Relaxed structures: Fm-3m Ag(111) on Fm-3m CdF2(111)

12 cells of Ag(111) on 7 of CdF2(111), with [1-21] along [2-31]; the film is strained by +0.6% and +0.6% in the plane and −0.3% along its normal. The learned potential PET-MAD placed the film on the substrate, for up to three pairs of terminations. DFT then relaxed up to 6 Å on each side of the interface, with the rest of the substrate held and the rest of the film rigid, and the same atoms of each slab alone.

The interface (Ag60Cd42F84), relaxed in r2SCAN+rVV10:
186
Lattice="-1.9016 9.8809 0 -7.6063 -6.5872 0 0 0 43.2" pbc="T T F"
F -7.605 -6.583 7.208
F -5.703 -3.29 7.208
F -7.605 0.004 7.208
F -3.802 0.004 7.208
F -5.703 3.297 7.208
F -1.9 3.297 7.208
F -3.802 6.591 7.208
Cd -7.603 -2.193 7.986
Cd -3.8 -2.193 7.986
Cd -5.701 1.1 7.986
Cd -1.898 1.1 7.986
Cd -7.603 4.394 7.986
Cd -3.8 4.394 7.986
Cd -1.898 7.687 7.986
F -7.604 -4.39 8.782
F -5.703 -1.096 8.782
F -1.899 -1.096 8.782
F -7.604 2.197 8.782
F -3.801 2.197 8.782
F -5.703 5.491 8.782
F -1.899 5.491 8.782
F -7.605 -2.195 10.325
F -3.802 -2.195 10.325
F -5.704 1.099 10.325
F -1.901 1.099 10.325
F -7.605 4.393 10.325
F -3.802 4.393 10.325
F -1.901 7.686 10.325
Cd -7.606 -4.391 11.088
Cd -5.704 -1.098 11.088
Cd -1.901 -1.098 11.088
Cd -7.606 2.196 11.088
Cd -3.803 2.196 11.088
Cd -5.704 5.49 11.088
Cd -1.901 5.489 11.088
F -5.705 -3.294 11.871
F -7.607 0 11.871
F -3.804 0 11.871
F 0 0 11.871
F -5.705 3.293 11.871
F -1.902 3.293 11.871
F -3.804 6.587 11.871
F -7.606 -4.391 13.41
F -5.705 -1.098 13.41
F -1.902 -1.098 13.41
F -7.606 2.196 13.41
F -3.803 2.196 13.41
F -5.705 5.489 13.41
F -1.902 5.489 13.41
Cd -5.705 -3.294 14.186
Cd -7.606 0 14.186
Cd -3.803 0 14.186
Cd 0 0 14.186
Cd -5.705 3.294 14.186
Cd -1.902 3.294 14.186
Cd -3.803 6.587 14.186
F -7.606 -2.196 14.962
F -3.803 -2.196 14.962
F -5.705 1.098 14.962
F -1.902 1.098 14.962
F -7.606 4.392 14.962
F -3.803 4.391 14.962
F -1.902 7.685 14.962
F -5.705 -3.294 16.515
F -7.606 0 16.515
F -3.803 0 16.515
F 0 0 16.515
F -5.705 3.294 16.515
F -1.902 3.294 16.515
F -3.803 6.587 16.515
Cd -7.606 -2.196 17.291
Cd -3.803 -2.196 17.291
Cd -5.705 1.098 17.291
Cd -1.902 1.098 17.291
Cd -7.606 4.392 17.291
Cd -3.803 4.391 17.291
Cd -1.902 7.685 17.291
F -7.606 -4.391 18.068
F -5.705 -1.098 18.068
F -1.902 -1.098 18.068
F -7.606 2.196 18.068
F -3.803 2.196 18.068
F -5.705 5.489 18.068
F -1.902 5.489 18.068
F -7.606 -2.196 19.619
F -3.806 -2.194 19.618
F -5.704 1.098 19.616
F -1.902 1.096 19.619
F -7.606 4.392 19.619
F -3.804 4.389 19.619
F -1.899 7.687 19.619
Cd -7.606 -4.392 20.392
Cd -5.703 -1.096 20.395
Cd -1.903 -1.092 20.387
Cd -7.605 2.195 20.393
Cd -3.804 2.195 20.394
Cd -5.71 5.487 20.386
Cd -1.896 5.487 20.384
F -5.709 -3.289 21.178
F -7.599 0.003 21.177
F -3.809 0.004 21.18
F -9.504 3.294 21.177
F -5.704 3.287 21.177
F -1.903 3.288 21.176
F -3.803 6.588 21.152
F -7.605 -4.392 22.726
F -5.707 -1.097 22.739
F -1.905 -1.086 22.711
F -7.605 2.198 22.732
F -3.802 2.191 22.735
F -5.714 5.481 22.707
F -1.89 5.486 22.704
Cd -3.804 6.588 23.442
Cd -5.707 -3.295 23.499
Cd -7.604 0.002 23.5
Cd -3.806 0.001 23.507
Cd -0.001 0.003 23.497
Cd -5.706 3.292 23.499
Cd -1.899 3.292 23.492
F -3.8 4.418 24.246
F -7.622 -2.192 24.307
F -3.783 -2.213 24.261
F -5.708 1.105 24.324
F -1.897 1.093 24.316
F -7.601 4.399 24.313
F -1.925 7.674 24.251
Ag -7.277 -6.124 26.604
Ag -6.322 -3.382 26.605
Ag -3.477 -2.84 26.608
Ag -8.22 -1.176 26.591
Ag -5.372 -0.637 26.581
Ag -2.534 -0.083 26.585
Ag -7.282 1.558 26.58
Ag -4.425 2.114 26.579
Ag -1.568 2.66 26.599
Ag -6.32 4.297 26.589
Ag -3.463 4.856 26.612
Ag -2.531 7.606 26.61
Ag -5.994 -5.024 28.921
Ag -7.903 -2.839 28.921
Ag -5.049 -2.279 28.919
Ag -2.189 -1.733 28.91
Ag -6.948 -0.092 28.912
Ag -4.094 0.457 28.91
Ag -1.239 1.003 28.919
Ag -8.84 2.107 28.915
Ag -5.995 2.656 28.909
Ag -3.146 3.194 28.914
Ag -5.046 5.404 28.91
Ag -2.19 5.944 28.91
Ag -7.572 -4.485 31.246
Ag -4.719 -3.936 31.246
Ag -6.621 -1.74 31.246
Ag -3.769 -1.191 31.246
Ag -0.916 -0.642 31.246
Ag -8.522 0.456 31.246
Ag -5.67 1.005 31.246
Ag -2.818 1.554 31.246
Ag -7.572 3.201 31.246
Ag -4.719 3.749 31.246
Ag -1.867 4.298 31.246
Ag -3.769 6.494 31.246
Ag -7.251 -6.133 33.586
Ag -6.3 -3.389 33.586
Ag -3.448 -2.84 33.586
Ag -8.202 -1.193 33.586
Ag -5.349 -0.644 33.586
Ag -2.497 -0.095 33.586
Ag -7.251 1.552 33.586
Ag -4.399 2.101 33.586
Ag -1.546 2.65 33.586
Ag -6.3 4.297 33.586
Ag -3.448 4.846 33.586
Ag -2.497 7.59 33.586
Ag -5.986 -5.035 35.934
Ag -7.887 -2.839 35.934
Ag -5.035 -2.291 35.934
Ag -2.183 -1.742 35.934
Ag -6.937 -0.095 35.934
Ag -4.084 0.454 35.934
Ag -1.232 1.003 35.934
Ag -8.838 2.101 35.934
Ag -5.986 2.65 35.934
Ag -3.133 3.199 35.934
Ag -5.035 5.395 35.934
Ag -2.183 5.943 35.934

The strained slab of Fm-3m Ag(111) alone (Ag60), relaxed in r2SCAN+rVV10:
60
Lattice="-1.9016 9.8809 0 -7.6063 -6.5872 0 0 0 22.4" pbc="T T F"
Ag -7.268 -6.127 6.518
Ag -6.317 -3.382 6.518
Ag -3.467 -2.833 6.513
Ag -8.219 -1.186 6.514
Ag -5.366 -0.638 6.516
Ag -2.517 -0.087 6.514
Ag -7.267 1.56 6.515
Ag -4.416 2.107 6.517
Ag -1.562 2.657 6.517
Ag -6.319 4.302 6.515
Ag -3.466 4.849 6.514
Ag -2.512 7.596 6.516
Ag -6 -5.03 8.867
Ag -7.902 -2.833 8.866
Ag -5.05 -2.287 8.867
Ag -2.198 -1.735 8.861
Ag -6.953 -0.09 8.861
Ag -4.102 0.459 8.866
Ag -1.249 1.007 8.864
Ag -8.852 2.106 8.866
Ag -6 2.655 8.866
Ag -3.148 3.204 8.866
Ag -5.048 5.4 8.862
Ag -2.198 5.949 8.864
Ag -7.587 -4.481 11.198
Ag -4.735 -3.932 11.198
Ag -6.637 -1.736 11.198
Ag -3.784 -1.187 11.198
Ag -0.932 -0.638 11.198
Ag -8.538 0.46 11.198
Ag -5.686 1.009 11.198
Ag -2.833 1.558 11.198
Ag -7.587 3.204 11.198
Ag -4.735 3.753 11.198
Ag -1.883 4.302 11.198
Ag -3.784 6.498 11.198
Ag -7.267 -6.129 13.538
Ag -6.316 -3.385 13.538
Ag -3.464 -2.836 13.538
Ag -8.217 -1.189 13.538
Ag -5.365 -0.64 13.538
Ag -2.513 -0.091 13.538
Ag -7.267 1.556 13.538
Ag -4.414 2.105 13.538
Ag -1.562 2.654 13.538
Ag -6.316 4.3 13.538
Ag -3.463 4.849 13.538
Ag -2.513 7.594 13.538
Ag -6.001 -5.031 15.886
Ag -7.903 -2.836 15.886
Ag -5.051 -2.287 15.886
Ag -2.198 -1.738 15.886
Ag -6.952 -0.091 15.886
Ag -4.1 0.458 15.886
Ag -1.248 1.007 15.886
Ag -8.854 2.105 15.886
Ag -6.001 2.654 15.886
Ag -3.149 3.203 15.886
Ag -5.051 5.398 15.886
Ag -2.198 5.947 15.886
